Relaxed structures from a DFT study of SiHCl2 adsorbed on Ni/Si-terminated NiSi(111) precovered with 1.9 (Cp) per nm²

They can include metastable forms and reference structures, such as a clean host or a free molecule. Learned potentials proposed many of the starting structures, and made any amorphous part.

A slab (C15Cl2H16Ni56Si65), relaxed in rev-vdW-DF2 with the first 68 atoms held:
154
Lattice="12.7812 0 0 -2.3901 12.0786 0 0 0 25" pbc="T T F"
Si 12.391 1.375 6
Si 5.402 4.395 6
Si 11.195 7.415 6
Si 4.207 10.434 6
Ni 7.761 0.351 6.214
Ni 0.773 3.371 6.214
Ni 6.566 6.391 6.214
Ni -0.422 9.41 6.214
Si 2.795 2.331 6.349
Si 8.588 5.351 6.349
Si 1.6 8.37 6.349
Si 7.393 11.39 6.349
Si 8.068 2.721 6.425
Si 1.08 5.741 6.425
Si 6.873 8.76 6.425
Si -0.115 11.78 6.425
Ni 10.09 1.681 6.56
Ni 3.102 4.701 6.56
Ni 8.895 7.721 6.56
Ni 1.907 10.74 6.56
Si 5.46 0.657 6.774
Si 11.253 3.677 6.774
Si 4.265 6.697 6.774
Si 10.058 9.716 6.774
Ni 4.741 2.824 7.511
Ni 10.534 5.844 7.511
Ni 3.546 8.863 7.511
Ni 9.339 11.883 7.511
Ni 1.213 1.257 7.78
Ni 7.007 4.277 7.78
Ni 0.018 7.296 7.78
Ni 5.811 10.316 7.78
Si 7.483 0.404 8.517
Si 0.494 3.424 8.517
Si 6.288 6.443 8.517
Si -0.701 9.463 8.517
Ni 8.646 2.4 8.731
Ni 1.658 5.42 8.731
Ni 7.451 8.439 8.731
Ni 0.463 11.459 8.731
Si 10.668 1.36 8.866
Si 3.16 1.75 8.942
Si 3.68 4.379 8.866
Si 8.953 4.77 8.942
Si 9.473 7.399 8.866
Si 1.965 7.789 8.942
Si 2.485 10.419 8.866
Si 7.758 10.809 8.942
Ni 5.182 0.71 9.077
Ni 10.975 3.73 9.077
Ni 3.987 6.749 9.077
Ni 9.78 9.769 9.077
Si 6.345 2.706 9.291
Si -0.643 5.725 9.291
Si 5.15 8.745 9.291
Si -1.838 11.765 9.291
Ni -0.167 1.853 10.028
Ni 5.627 4.873 10.028
Ni -1.362 7.892 10.028
Ni 4.432 10.912 10.028
Ni 9.087 0.286 10.296
Ni 2.099 3.305 10.296
Ni 7.892 6.325 10.296
Ni 0.903 9.345 10.296
Si 8.368 2.453 11.033
Si 1.38 5.472 11.033
Si 7.173 8.492 11.033
Si 0.185 11.512 11.033
Ni 3.735 1.45 11.254
Ni 9.519 4.469 11.255
Ni 2.56 7.493 11.265
Ni 8.33 10.516 11.271
Si 5.747 0.391 11.391
Si 11.044 0.772 11.418
Si 11.544 3.414 11.377
Si 4.597 6.423 11.398
Si 9.85 6.813 11.441
Si 10.342 9.439 11.406
Si 2.847 9.857 11.415
Si 4.063 3.788 11.463
Ni 6.086 2.734 11.582
Ni -0.899 5.746 11.566
Ni 4.866 8.769 11.56
Ni -2.102 11.784 11.568
Si 0.276 7.754 11.73
Si 1.464 1.726 11.815
Si 7.229 4.764 11.841
Si 6.058 10.761 11.852
Ni 7.657 0.873 12.609
Ni 0.668 3.911 12.613
Ni 6.529 6.937 12.621
Ni -0.543 9.948 12.6
Ni 9.931 2.333 12.768
Ni 2.966 5.384 12.78
Ni 8.775 8.399 12.806
Ni 1.729 11.399 12.798
Ni 11.597 0.387 13.618
Si 3.446 1.41 13.642
Si 9.237 4.39 13.624
Ni 10.473 6.391 13.645
Si 2.178 7.415 13.647
Ni 3.298 9.461 13.607
Ni 4.642 3.443 13.692
Si 8.024 10.438 13.669
Si 11.817 2.738 13.937
Si 4.869 5.859 13.94
Ni -0.106 7.713 13.883
Si 5.27 8.415 13.928
Si 3.645 11.774 13.93
Ni 1.112 1.74 14.035
Si 6.813 2.511 14.049
Si 10.652 8.72 14.048
Si -1.402 11.591 13.994
Ni 6.899 4.773 14.121
Si -0.164 5.51 14.073
Ni 5.691 10.674 14.101
Si 9.385 0.659 14.19
Si 2.41 3.724 14.199
Si 8.302 6.731 14.209
Si 1.099 9.722 14.239
C 6.22 0.342 15.741
C 7.173 1.57 15.744
C -1.09 10.75 15.727
C 12.026 3.366 15.756
C 0.194 4.599 15.77
H 6.731 4.68 15.821
C 10.769 9.505 15.835
C 8.61 0.98 15.915
C 1.639 4.023 15.931
C 0.348 10.192 15.969
C 0.111 2.209 16.18
Si 7.555 5.971 16.229
H 9.769 9.732 16.238
C 4.677 11.265 16.209
H 5.276 0.494 16.285
C 1.43 2.571 16.277
H 11.094 3.5 16.322
C 5.998 11.616 16.301
H 12.484 1.238 16.463
H 4.263 10.303 16.512
H 1.001 10.911 16.49
H -1.332 11.476 16.526
H 9.241 1.554 16.61
H 2.229 1.927 16.649
H 6.946 2.255 16.581
H 2.272 4.585 16.633
H -0.044 5.279 16.605
C -1.199 8.535 16.643
C 0.093 8.915 16.723
H 6.787 10.974 16.696
H 11.169 7.606 17.042
H 0.889 8.342 17.203
Cl 6.192 7.039 17.39
Cl 8.964 5.152 17.538

A slab (C15Cl2H16Ni56Si65), relaxed in rev-vdW-DF2 with the first 68 atoms held:
154
Lattice="12.7812 0 0 -2.3901 12.0786 0 0 0 25" pbc="T T F"
Si 12.391 1.375 6
Si 5.402 4.395 6
Si 11.195 7.415 6
Si 4.207 10.434 6
Ni 7.761 0.351 6.214
Ni 0.773 3.371 6.214
Ni 6.566 6.391 6.214
Ni -0.422 9.41 6.214
Si 2.795 2.331 6.349
Si 8.588 5.351 6.349
Si 1.6 8.37 6.349
Si 7.393 11.39 6.349
Si 8.068 2.721 6.425
Si 1.08 5.741 6.425
Si 6.873 8.76 6.425
Si -0.115 11.78 6.425
Ni 10.09 1.681 6.56
Ni 3.102 4.701 6.56
Ni 8.895 7.721 6.56
Ni 1.907 10.74 6.56
Si 5.46 0.657 6.774
Si 11.253 3.677 6.774
Si 4.265 6.697 6.774
Si 10.058 9.716 6.774
Ni 4.741 2.824 7.511
Ni 10.534 5.844 7.511
Ni 3.546 8.863 7.511
Ni 9.339 11.883 7.511
Ni 1.213 1.257 7.78
Ni 7.007 4.277 7.78
Ni 0.018 7.296 7.78
Ni 5.811 10.316 7.78
Si 7.483 0.404 8.517
Si 0.494 3.424 8.517
Si 6.288 6.443 8.517
Si -0.701 9.463 8.517
Ni 8.646 2.4 8.731
Ni 1.658 5.42 8.731
Ni 7.451 8.439 8.731
Ni 0.463 11.459 8.731
Si 10.668 1.36 8.866
Si 3.16 1.75 8.942
Si 3.68 4.379 8.866
Si 8.953 4.77 8.942
Si 9.473 7.399 8.866
Si 1.965 7.789 8.942
Si 2.485 10.419 8.866
Si 7.758 10.809 8.942
Ni 5.182 0.71 9.077
Ni 10.975 3.73 9.077
Ni 3.987 6.749 9.077
Ni 9.78 9.769 9.077
Si 6.345 2.706 9.291
Si -0.643 5.725 9.291
Si 5.15 8.745 9.291
Si -1.838 11.765 9.291
Ni -0.167 1.853 10.028
Ni 5.627 4.873 10.028
Ni -1.362 7.892 10.028
Ni 4.432 10.912 10.028
Ni 9.087 0.286 10.296
Ni 2.099 3.305 10.296
Ni 7.892 6.325 10.296
Ni 0.903 9.345 10.296
Si 8.368 2.453 11.033
Si 1.38 5.472 11.033
Si 7.173 8.492 11.033
Si 0.185 11.512 11.033
Ni 8.331 10.513 11.249
Ni 3.743 1.45 11.261
Ni 9.525 4.473 11.273
Ni 2.539 7.492 11.267
Si 5.747 0.38 11.385
Si 11.559 3.392 11.405
Si 4.058 3.782 11.432
Si 4.539 6.414 11.394
Si 9.841 6.838 11.398
Si 10.359 9.473 11.377
Si 2.864 9.822 11.426
Si 11.052 0.77 11.491
Ni 6.084 2.717 11.566
Ni -0.924 5.744 11.559
Ni 4.89 8.76 11.566
Ni -2.088 11.81 11.608
Si 1.458 1.732 11.743
Si 7.236 4.741 11.819
Si 0.267 7.739 11.85
Si 6.061 10.782 11.82
Ni 7.651 0.887 12.612
Ni 0.707 3.906 12.564
Ni 6.447 6.924 12.607
Ni -0.519 9.927 12.613
Ni 9.955 2.378 12.793
Ni 2.949 5.307 12.803
Ni 8.738 8.408 12.762
Ni 1.744 11.374 12.774
Ni 4.621 3.361 13.633
Si 9.183 4.407 13.648
Ni 10.315 6.443 13.584
Ni 3.428 9.405 13.628
Si 8.043 10.473 13.642
Ni 11.625 0.421 13.729
Si 3.393 1.335 13.656
Si 2.228 7.377 13.665
Ni 1.064 1.692 13.901
Si -0.496 5.366 13.934
Si 4.825 5.73 13.935
Si 10.646 8.761 13.922
Si 3.634 11.764 13.933
Si 11.886 2.817 14.007
Si 5.612 8.547 14.044
Ni 5.712 10.779 14.046
Si 6.78 2.49 14.055
Ni 6.892 4.728 14.062
Ni -0.104 7.634 14.095
Si -1.338 11.565 14.094
Si 9.389 0.711 14.198
Si 2.378 3.586 14.226
Si 8.152 6.764 14.19
Si 1.211 9.688 14.194
C 6.217 0.325 15.746
C 5.022 6.384 15.741
C 10.825 9.378 15.742
C 7.151 1.569 15.756
C 5.956 7.624 15.752
C -0.992 10.599 15.768
C 8.602 1.01 15.922
C 7.403 7.057 15.925
C 0.441 9.993 15.923
C 5.884 5.238 16.199
C -1.117 8.209 16.191
C 4.705 11.258 16.18
H 5.281 0.452 16.308
C 7.201 5.606 16.292
H 4.08 6.51 16.287
C 0.208 8.546 16.284
H 9.881 9.529 16.286
C 6.02 11.636 16.275
Si 1.813 3.578 16.509
H 5.472 4.275 16.505
H 11.243 7.247 16.487
H 4.308 10.285 16.47
H 9.227 1.58 16.624
H 6.907 2.241 16.598
H 8.027 7.629 16.628
H 5.712 8.298 16.592
H 1.078 10.548 16.628
H -1.211 11.272 16.614
H 8.003 4.974 16.678
H 0.989 7.89 16.672
H 6.827 11.006 16.653
H 0.442 3.135 16.887
Cl 3.114 2.232 17.465
Cl 2.03 5.398 17.551

A slab (C15Cl2H16Ni56Si65), relaxed in rev-vdW-DF2 with the first 68 atoms held:
154
Lattice="12.7812 0 0 -2.3901 12.0786 0 0 0 25" pbc="T T F"
Si 12.391 1.375 6
Si 5.402 4.395 6
Si 11.195 7.415 6
Si 4.207 10.434 6
Ni 7.761 0.351 6.214
Ni 0.773 3.371 6.214
Ni 6.566 6.391 6.214
Ni -0.422 9.41 6.214
Si 2.795 2.331 6.349
Si 8.588 5.351 6.349
Si 1.6 8.37 6.349
Si 7.393 11.39 6.349
Si 8.068 2.721 6.425
Si 1.08 5.741 6.425
Si 6.873 8.76 6.425
Si -0.115 11.78 6.425
Ni 10.09 1.681 6.56
Ni 3.102 4.701 6.56
Ni 8.895 7.721 6.56
Ni 1.907 10.74 6.56
Si 5.46 0.657 6.774
Si 11.253 3.677 6.774
Si 4.265 6.697 6.774
Si 10.058 9.716 6.774
Ni 4.741 2.824 7.511
Ni 10.534 5.844 7.511
Ni 3.546 8.863 7.511
Ni 9.339 11.883 7.511
Ni 1.213 1.257 7.78
Ni 7.007 4.277 7.78
Ni 0.018 7.296 7.78
Ni 5.811 10.316 7.78
Si 7.483 0.404 8.517
Si 0.494 3.424 8.517
Si 6.288 6.443 8.517
Si -0.701 9.463 8.517
Ni 8.646 2.4 8.731
Ni 1.658 5.42 8.731
Ni 7.451 8.439 8.731
Ni 0.463 11.459 8.731
Si 10.668 1.36 8.866
Si 3.16 1.75 8.942
Si 3.68 4.379 8.866
Si 8.953 4.77 8.942
Si 9.473 7.399 8.866
Si 1.965 7.789 8.942
Si 2.485 10.419 8.866
Si 7.758 10.809 8.942
Ni 5.182 0.71 9.077
Ni 10.975 3.73 9.077
Ni 3.987 6.749 9.077
Ni 9.78 9.769 9.077
Si 6.345 2.706 9.291
Si -0.643 5.725 9.291
Si 5.15 8.745 9.291
Si -1.838 11.765 9.291
Ni -0.167 1.853 10.028
Ni 5.627 4.873 10.028
Ni -1.362 7.892 10.028
Ni 4.432 10.912 10.028
Ni 9.087 0.286 10.296
Ni 2.099 3.305 10.296
Ni 7.892 6.325 10.296
Ni 0.903 9.345 10.296
Si 8.368 2.453 11.033
Si 1.38 5.472 11.033
Si 7.173 8.492 11.033
Si 0.185 11.512 11.033
Ni 3.729 1.449 11.252
Ni 9.532 4.471 11.262
Ni 2.554 7.493 11.269
Ni 8.33 10.509 11.269
Si 5.745 0.4 11.39
Si 11.045 0.766 11.419
Si 11.54 3.405 11.382
Si 4.578 6.409 11.41
Si 10.323 9.42 11.423
Si 2.85 9.856 11.412
Si 4.063 3.785 11.491
Si 9.847 6.806 11.454
Ni 6.092 2.746 11.606
Ni -0.903 5.744 11.571
Ni 4.867 8.764 11.561
Ni -2.103 11.774 11.566
Si 7.245 4.753 11.745
Si 0.27 7.751 11.736
Si 1.458 1.725 11.816
Si 6.06 10.757 11.853
Ni 7.655 0.863 12.61
Ni 0.655 3.909 12.614
Ni 6.503 6.929 12.569
Ni -0.548 9.937 12.592
Ni 9.923 2.32 12.77
Ni 2.97 5.393 12.793
Ni 8.753 8.341 12.831
Ni 1.726 11.396 12.793
Ni 11.598 0.362 13.613
Si 3.435 1.408 13.64
Ni 3.302 9.448 13.6
Ni 4.633 3.436 13.729
Si 9.181 4.357 13.658
Ni 10.409 6.376 13.662
Si 2.169 7.408 13.652
Si 8.02 10.404 13.668
Si 11.804 2.718 13.938
Ni 6.856 4.711 13.903
Ni -0.123 7.7 13.888
Si 5.284 8.385 13.931
Si 3.644 11.768 13.925
Ni 1.104 1.737 14.036
Si 4.897 5.835 14.007
Si 10.629 8.707 14.045
Si -1.38 11.588 13.986
Si 6.839 2.504 14.091
Si -0.229 5.494 14.078
Ni 5.681 10.652 14.098
Si 9.386 0.631 14.188
Si 2.396 3.735 14.202
Si 8.169 6.61 14.24
Si 1.104 9.707 14.223
C 6.223 0.316 15.741
C -1.065 10.743 15.714
C 7.186 1.537 15.764
C 12.005 3.342 15.757
C 0.162 4.583 15.772
C 10.782 9.509 15.82
C 8.62 0.934 15.918
C 1.611 4.02 15.93
C 0.368 10.174 15.954
C 0.1 2.19 16.173
H 9.793 9.742 16.235
C 4.675 11.224 16.184
H 5.283 0.465 16.292
C 1.417 2.563 16.267
H 11.071 3.467 16.324
C 6.002 11.564 16.275
H 12.48 1.216 16.457
Si 7.605 6.613 16.524
H 4.256 10.265 16.488
H 1.027 10.882 16.483
H -1.303 11.469 16.514
H 9.257 1.489 16.623
H 2.222 1.927 16.64
H 6.967 2.211 16.61
H 2.237 4.581 16.639
H -0.081 5.26 16.608
C -1.192 8.521 16.611
C 0.105 8.888 16.69
H 6.783 10.91 16.664
H 6.235 6.16 16.897
H 11.167 7.595 17.008
H 0.897 8.305 17.166
Cl 8.91 5.286 17.495
Cl 7.801 8.445 17.542

A slab (C15Cl2H16Ni56Si65), relaxed in rev-vdW-DF2 with the first 68 atoms held:
154
Lattice="12.7812 0 0 -2.3901 12.0786 0 0 0 25" pbc="T T F"
Si 12.391 1.375 6
Si 5.402 4.395 6
Si 11.195 7.415 6
Si 4.207 10.434 6
Ni 7.761 0.351 6.214
Ni 0.773 3.371 6.214
Ni 6.566 6.391 6.214
Ni -0.422 9.41 6.214
Si 2.795 2.331 6.349
Si 8.588 5.351 6.349
Si 1.6 8.37 6.349
Si 7.393 11.39 6.349
Si 8.068 2.721 6.425
Si 1.08 5.741 6.425
Si 6.873 8.76 6.425
Si -0.115 11.78 6.425
Ni 10.09 1.681 6.56
Ni 3.102 4.701 6.56
Ni 8.895 7.721 6.56
Ni 1.907 10.74 6.56
Si 5.46 0.657 6.774
Si 11.253 3.677 6.774
Si 4.265 6.697 6.774
Si 10.058 9.716 6.774
Ni 4.741 2.824 7.511
Ni 10.534 5.844 7.511
Ni 3.546 8.863 7.511
Ni 9.339 11.883 7.511
Ni 1.213 1.257 7.78
Ni 7.007 4.277 7.78
Ni 0.018 7.296 7.78
Ni 5.811 10.316 7.78
Si 7.483 0.404 8.517
Si 0.494 3.424 8.517
Si 6.288 6.443 8.517
Si -0.701 9.463 8.517
Ni 8.646 2.4 8.731
Ni 1.658 5.42 8.731
Ni 7.451 8.439 8.731
Ni 0.463 11.459 8.731
Si 10.668 1.36 8.866
Si 3.16 1.75 8.942
Si 3.68 4.379 8.866
Si 8.953 4.77 8.942
Si 9.473 7.399 8.866
Si 1.965 7.789 8.942
Si 2.485 10.419 8.866
Si 7.758 10.809 8.942
Ni 5.182 0.71 9.077
Ni 10.975 3.73 9.077
Ni 3.987 6.749 9.077
Ni 9.78 9.769 9.077
Si 6.345 2.706 9.291
Si -0.643 5.725 9.291
Si 5.15 8.745 9.291
Si -1.838 11.765 9.291
Ni -0.167 1.853 10.028
Ni 5.627 4.873 10.028
Ni -1.362 7.892 10.028
Ni 4.432 10.912 10.028
Ni 9.087 0.286 10.296
Ni 2.099 3.305 10.296
Ni 7.892 6.325 10.296
Ni 0.903 9.345 10.296
Si 8.368 2.453 11.033
Si 1.38 5.472 11.033
Si 7.173 8.492 11.033
Si 0.185 11.512 11.033
Ni 2.538 7.494 11.248
Ni 3.734 1.455 11.276
Ni 9.527 4.473 11.268
Ni 8.339 10.511 11.266
Si 5.773 0.374 11.407
Si 11.046 0.764 11.434
Si 11.527 3.394 11.397
Si 4.046 3.822 11.397
Si 4.567 6.454 11.377
Si 9.852 6.804 11.426
Si 10.346 9.441 11.385
Si 2.868 9.829 11.491
Ni 6.06 2.727 11.552
Ni -0.903 5.741 11.567
Ni 4.899 8.79 11.606
Ni -2.098 11.776 11.565
Si 6.05 10.794 11.747
Si 1.443 1.721 11.815
Si 0.268 7.764 11.82
Si 7.255 4.72 11.851
Ni 7.699 0.895 12.578
Ni 0.652 3.907 12.609
Ni 6.469 6.91 12.615
Ni -0.531 9.951 12.614
Ni 9.94 2.29 12.806
Ni 2.946 5.395 12.763
Ni 8.734 8.357 12.776
Ni 1.775 11.44 12.792
Ni 11.616 0.342 13.634
Ni 4.517 3.434 13.582
Ni 10.416 6.393 13.628
Si 2.254 7.461 13.641
Si 3.395 1.393 13.65
Si 9.22 4.361 13.666
Ni 3.445 9.489 13.731
Si 7.99 10.395 13.662
Si 6.474 2.356 13.914
Si 11.815 2.706 13.947
Si 4.853 5.747 13.926
Si 10.623 8.752 13.935
Ni 5.662 10.762 13.908
Si -0.185 5.536 14.036
Ni -0.078 7.767 14.045
Si 3.703 11.887 14.011
Ni 1.106 1.713 14.054
Ni 6.887 4.618 14.097
Si 5.653 8.554 14.094
Si -1.4 11.555 14.058
Si 9.375 0.561 14.232
Si 2.355 3.752 14.19
Si 8.2 6.672 14.195
Si 1.209 9.777 14.199
C 0.162 4.626 15.748
C 5.036 6.364 15.746
C 10.82 9.391 15.749
C 12.02 3.377 15.753
C 5.999 7.587 15.768
C -1.026 10.635 15.758
C 1.613 4.072 15.926
C 7.433 6.982 15.925
C 0.424 10.076 15.924
C 0.111 2.251 16.241
C 5.875 5.198 16.204
C -1.083 8.245 16.181
C 1.421 2.634 16.334
H 11.077 3.516 16.299
C 7.199 5.539 16.299
H 4.093 6.518 16.291
C 0.232 8.623 16.277
H 9.885 9.518 16.313
H 12.499 1.279 16.544
H 5.457 4.236 16.5
H 11.301 7.271 16.47
Si 9.149 0.791 16.562
H 2.24 4.668 16.606
H -0.085 5.305 16.583
H 8.07 7.545 16.624
H 5.779 8.261 16.613
H 1.052 10.646 16.625
H -1.27 11.306 16.601
H 2.232 2.01 16.714
H 7.983 4.888 16.692
H 1.04 7.992 16.654
H 9.858 1.939 17.203
Cl 7.202 0.964 17.306
Cl 7.609 11.182 17.474
